Relaxed structures: Pm-3m HoHg(111) on C2/m MnPS3(001)

4 cells of HoHg(111) on 3 of MnPS3(001), with [1-10] along [010]; the film is strained by +0.9% and +0.8% in the plane and −0.4% along its normal. The learned potential PET-MAD placed the film on the substrate, for up to three pairs of terminations. DFT then relaxed up to 6 Å on each side of the interface, with the rest of the substrate held and the rest of the film rigid, and the same atoms of each slab alone.

The interface (24 Hg, 24 Ho, 18 Mn, 18 P and 54 S atoms), relaxed in r2SCAN+rVV10:
138
Lattice="0 10.4383 0 -9.0411 5.2192 0 0 0 43.2" pbc="T T F"
S -2.995 3.523 6.544
S -9.023 6.915 6.544
S -2.995 6.915 6.544
S -6.009 8.742 6.544
S -6.009 12.134 6.544
S -9.023 13.962 6.544
S -5.934 5.219 6.552
S -8.947 10.438 6.552
S -2.92 10.438 6.552
P -3.972 5.219 7.064
P -6.986 10.438 7.064
P -0.959 10.438 7.064
Mn -0.961 3.475 8.161
Mn -6.989 6.963 8.161
Mn -0.961 6.963 8.161
Mn -3.975 8.694 8.161
Mn -3.975 12.182 8.161
Mn -6.989 13.913 8.161
P -3.978 5.219 9.258
P -6.992 10.438 9.258
P -0.964 10.438 9.258
S -1.941 1.696 9.778
S -4.955 3.523 9.778
S -8.044 5.219 9.77
S -2.017 5.219 9.77
S -4.955 6.915 9.778
S -7.968 8.742 9.778
S -1.941 8.742 9.778
S -5.03 10.438 9.77
S -7.968 12.134 9.778
S -1.008 3.523 13.041
S -3.946 5.219 13.049
S -7.035 6.915 13.041
S -1.008 6.915 13.041
S -4.022 8.742 13.041
S -6.96 10.438 13.049
S -0.932 10.438 13.049
S -4.022 12.134 13.041
S -7.035 13.962 13.041
P -8.012 5.219 13.561
P -1.985 5.219 13.561
P -4.998 10.438 13.561
Mn -1.988 1.744 14.658
Mn -5.001 3.475 14.658
Mn -5.001 6.963 14.658
Mn -8.015 8.694 14.658
Mn -1.988 8.694 14.658
Mn -8.015 12.182 14.658
P -8.018 5.219 15.755
P -1.99 5.219 15.755
P -5.004 10.438 15.755
S -2.967 3.523 16.275
S -6.057 5.219 16.267
S -0.029 5.219 16.267
S -8.995 6.915 16.275
S -2.967 6.915 16.275
S -5.981 8.742 16.275
S -3.043 10.438 16.267
S -5.981 12.134 16.275
S -8.995 13.962 16.275
S -2.126 1.712 19.512
S -2.121 8.726 19.524
S -4.99 10.438 19.525
S -7.975 5.22 19.607
S -8.105 8.822 19.573
S -8.108 12.059 19.58
S -5.112 3.561 19.724
S -1.928 5.222 19.67
S -5.109 6.886 19.724
P -3.042 10.439 20.061
P -6.091 5.225 20.41
P -0.008 5.218 20.43
Mn -0.054 1.811 20.933
Mn -0.048 8.63 20.946
Mn -3.077 3.574 21.14
Mn -3.072 6.867 21.149
Mn -6.11 8.732 21.075
Mn -6.108 12.151 21.071
P -3.008 10.439 22.304
S -1.169 3.294 22.641
S -7.301 7.123 22.641
S -7.284 13.767 22.648
P -6.31 5.232 22.731
S -1.155 7.133 22.657
S -6.782 10.446 22.686
S -3.851 5.218 22.794
S -0.985 10.443 22.821
P -0.022 5.206 22.917
S -3.97 8.759 22.924
S -3.975 12.111 22.931
Ho -0.129 2.007 24.737
Ho -0.113 8.455 24.723
Ho -5.163 10.423 24.884
Ho -5.139 5.198 25.118
Hg -2.065 5.169 26.154
Hg -6.461 7.899 26.166
Hg -2.028 10.439 26.244
Hg -6.466 12.952 26.171
Ho -8.118 10.417 27.012
Ho -3.469 2.586 27.14
Ho -3.46 7.809 27.117
Ho -7.983 5.209 27.292
Hg -0.501 2.583 28.014
Hg -0.49 7.799 27.957
Hg -5.047 10.404 28.084
Hg -4.962 5.18 28.264
Ho -1.955 5.222 29.237
Ho -6.515 7.85 29.259
Ho -2.014 10.411 29.289
Ho -6.537 12.987 29.252
Hg -3.516 2.617 30.253
Hg -8.036 5.226 30.253
Hg -3.516 7.836 30.253
Hg -8.036 10.445 30.253
Ho -0.502 2.617 31.306
Ho -5.023 5.226 31.306
Ho -0.502 7.836 31.306
Ho -5.023 10.445 31.306
Hg -2.01 5.23 32.365
Hg -6.531 7.84 32.365
Hg -2.01 10.45 32.365
Hg -6.531 13.059 32.365
Ho -3.518 2.614 33.424
Ho -8.038 5.224 33.424
Ho -3.518 7.833 33.424
Ho -8.038 10.443 33.424
Hg -0.503 2.62 34.602
Hg -5.023 5.229 34.602
Hg -0.503 7.839 34.602
Hg -5.023 10.449 34.602
Ho -2.006 5.226 35.535
Ho -6.526 7.836 35.535
Ho -2.006 10.446 35.535
Ho -6.526 13.055 35.535
Hg -3.513 2.616 36.434
Hg -8.034 5.226 36.434
Hg -3.513 7.836 36.434
Hg -8.034 10.445 36.434

The strained slab of Pm-3m HoHg(111) alone (24 Hg and 24 Ho atoms), relaxed in r2SCAN+rVV10:
48
Lattice="0 10.4383 0 -9.0411 5.2192 0 0 0 25.6" pbc="T T F"
Ho -0.536 2.579 7.313
Ho -5.059 5.192 7.311
Ho -0.539 7.801 7.312
Ho -5.059 10.41 7.312
Hg -2.055 5.208 7.997
Hg -6.572 7.821 8.001
Hg -2.057 10.428 7.994
Hg -6.572 13.037 8
Ho -3.55 2.567 9.195
Ho -8.066 5.171 9.198
Ho -3.55 7.781 9.198
Ho -8.071 10.394 9.191
Hg -0.53 2.557 10.301
Hg -5.054 5.166 10.303
Hg -0.53 7.775 10.302
Hg -5.055 10.387 10.301
Ho -2.044 5.179 11.292
Ho -6.566 7.791 11.287
Ho -2.045 10.399 11.282
Ho -6.565 13.007 11.289
Hg -3.563 2.592 12.335
Hg -8.084 5.202 12.335
Hg -3.563 7.811 12.335
Hg -8.084 10.421 12.335
Ho -0.55 2.592 13.388
Ho -5.07 5.202 13.388
Ho -0.55 7.811 13.388
Ho -5.07 10.421 13.388
Hg -2.058 5.206 14.447
Hg -6.578 7.815 14.447
Hg -2.058 10.425 14.447
Hg -6.578 13.034 14.447
Ho -3.565 2.59 15.506
Ho -8.086 5.199 15.506
Ho -3.565 7.809 15.506
Ho -8.086 10.418 15.506
Hg -0.55 2.595 16.684
Hg -5.071 5.205 16.684
Hg -0.55 7.814 16.684
Hg -5.071 10.424 16.684
Ho -2.053 5.202 17.617
Ho -6.574 7.811 17.617
Ho -2.053 10.421 17.617
Ho -6.574 13.031 17.617
Hg -3.56 2.592 18.516
Hg -8.081 5.201 18.516
Hg -3.56 7.811 18.516
Hg -8.081 10.42 18.516

The interface (24 Hg, 24 Ho, 18 Mn, 18 P and 54 S atoms), relaxed in r2SCAN+rVV10:
138
Lattice="0 10.4383 0 -9.0411 5.2192 0 0 0 43.2" pbc="T T F"
S -2.995 3.523 6.588
S -5.934 5.219 6.596
S -9.023 6.915 6.588
S -2.995 6.915 6.588
S -6.009 8.742 6.588
S -8.947 10.438 6.596
S -2.92 10.438 6.596
S -6.009 12.134 6.588
S -9.023 13.962 6.588
P -3.972 5.219 7.108
P -6.986 10.438 7.108
P -0.959 10.438 7.108
Mn -0.961 3.475 8.206
Mn -6.989 6.963 8.206
Mn -0.961 6.963 8.206
Mn -3.975 8.694 8.206
Mn -3.975 12.182 8.206
Mn -6.989 13.913 8.206
P -3.978 5.219 9.303
P -6.992 10.438 9.303
P -0.964 10.438 9.303
S -1.941 1.696 9.823
S -4.955 3.523 9.823
S -8.044 5.219 9.815
S -2.017 5.219 9.815
S -4.955 6.915 9.823
S -7.968 8.742 9.823
S -1.941 8.742 9.823
S -5.03 10.438 9.815
S -7.968 12.134 9.823
S -1.008 3.523 13.085
S -3.946 5.219 13.093
S -7.035 6.915 13.085
S -1.008 6.915 13.085
S -4.022 8.742 13.085
S -6.96 10.438 13.093
S -0.932 10.438 13.093
S -4.022 12.134 13.085
S -7.035 13.962 13.085
P -8.012 5.219 13.605
P -1.985 5.219 13.605
P -4.998 10.438 13.605
Mn -1.988 1.744 14.702
Mn -5.001 3.475 14.702
Mn -5.001 6.963 14.702
Mn -8.015 8.694 14.702
Mn -1.988 8.694 14.702
Mn -8.015 12.182 14.702
P -8.018 5.219 15.8
P -1.99 5.219 15.8
P -5.004 10.438 15.8
S -2.967 3.523 16.319
S -6.057 5.219 16.311
S -0.029 5.219 16.311
S -8.995 6.915 16.319
S -2.967 6.915 16.319
S -5.981 8.742 16.319
S -3.043 10.438 16.311
S -5.981 12.134 16.319
S -8.995 13.962 16.319
S -2.022 1.655 19.503
S -4.961 10.406 19.543
S -5.123 3.496 19.611
S -5.11 6.889 19.596
S -2.009 8.728 19.604
S -8.059 5.174 19.733
S -1.908 5.276 19.693
S -8.099 8.838 19.709
S -8.101 12.158 19.837
P -3.004 10.42 20.091
P -6.072 5.196 20.175
P -0.021 5.252 20.532
Mn -2.977 3.471 20.995
Mn -0.007 1.81 21.129
Mn -3.024 6.981 21.142
Mn -6.061 8.717 21.132
Mn -6.057 12.053 21.182
Mn -0.075 8.654 21.351
P -3.071 10.461 22.313
P -6.003 5.242 22.387
S -1.158 3.287 22.682
S -4.003 5.204 22.728
S -4.051 12.21 22.665
S -4.067 8.733 22.829
S -7.006 6.964 22.879
S -1.259 7.152 22.871
S -6.864 10.334 22.864
P -0.042 5.129 22.96
S -1.135 10.526 22.989
S -6.921 13.968 23.047
Ho -5.916 8.809 25.053
Hg -4.452 6.137 25.31
Hg -8.945 8.625 25.316
Hg -4.476 11.487 25.304
Hg -9.034 13.983 25.304
Ho -1.367 6.097 25.513
Ho -1.491 0.911 25.858
Ho -6.061 3.556 25.908
Hg -2.969 3.591 26.852
Hg -2.985 8.705 26.9
Hg -7.499 11.318 26.918
Hg -7.498 6.16 26.952
Ho -4.509 6.189 28.079
Ho -0.03 8.697 28.09
Ho -8.991 8.758 28.101
Ho -4.55 11.241 28.066
Hg -1.516 6.115 29.024
Hg -1.511 0.898 29.055
Hg -6.027 3.485 29.073
Hg -6.028 8.707 29.064
Ho -3.006 3.498 30.122
Ho -7.526 6.108 30.122
Ho -3.006 8.717 30.122
Ho -7.526 11.327 30.122
Hg -4.513 6.107 31.174
Hg -9.033 8.717 31.174
Hg -4.513 11.327 31.174
Hg -9.033 13.936 31.174
Ho -1.498 0.885 32.241
Ho -6.018 3.495 32.241
Ho -1.498 6.105 32.241
Ho -6.018 8.714 32.241
Hg -3.009 3.501 33.361
Hg -7.529 6.11 33.361
Hg -3.009 8.72 33.361
Hg -7.529 11.329 33.361
Ho -4.518 6.101 34.443
Ho -9.039 8.71 34.443
Ho -4.518 11.32 34.443
Ho -9.039 13.929 34.443
Hg -1.503 0.885 35.732
Hg -6.023 3.495 35.732
Hg -1.503 6.105 35.732
Hg -6.023 8.714 35.732
Ho -3.012 3.495 36.424
Ho -7.533 6.104 36.424
Ho -3.012 8.714 36.424
Ho -7.533 11.324 36.424

The strained slab of Pm-3m HoHg(111) alone (24 Hg and 24 Ho atoms), relaxed in r2SCAN+rVV10:
48
Lattice="0 10.4383 0 -9.0411 5.2192 0 0 0 25.6" pbc="T T F"
Hg -0.013 3.516 7.227
Hg -4.533 6.124 7.228
Hg -0.013 8.736 7.228
Hg -4.533 11.346 7.227
Ho -1.52 0.908 8.075
Ho -6.042 3.515 8.076
Ho -1.519 6.126 8.076
Ho -6.041 8.736 8.075
Hg -3.031 3.523 8.967
Hg -7.551 6.133 8.964
Hg -3.031 8.742 8.963
Hg -7.551 11.351 8.968
Ho -0.013 3.514 10.132
Ho -4.534 6.126 10.132
Ho -0.014 8.735 10.133
Ho -4.532 11.342 10.132
Hg -1.528 0.924 11.207
Hg -6.049 3.533 11.205
Hg -1.529 6.143 11.206
Hg -6.05 8.753 11.207
Ho -3.03 3.523 12.207
Ho -7.551 6.133 12.207
Ho -3.03 8.742 12.207
Ho -7.551 11.352 12.207
Hg -0.016 3.523 13.26
Hg -4.537 6.133 13.26
Hg -0.016 8.742 13.26
Hg -4.537 11.352 13.26
Ho -1.522 0.91 14.327
Ho -6.042 3.52 14.327
Ho -1.522 6.13 14.327
Ho -6.042 8.739 14.327
Hg -3.033 3.526 15.447
Hg -7.554 6.135 15.447
Hg -3.033 8.745 15.447
Hg -7.554 11.354 15.447
Ho -0.022 3.516 16.528
Ho -4.543 6.125 16.528
Ho -0.022 8.735 16.528
Ho -4.543 11.345 16.528
Hg -1.527 0.91 17.817
Hg -6.047 3.52 17.817
Hg -1.527 6.13 17.817
Hg -6.047 8.739 17.817
Ho -3.037 3.52 18.51
Ho -7.557 6.129 18.51
Ho -3.037 8.739 18.51
Ho -7.557 11.349 18.51
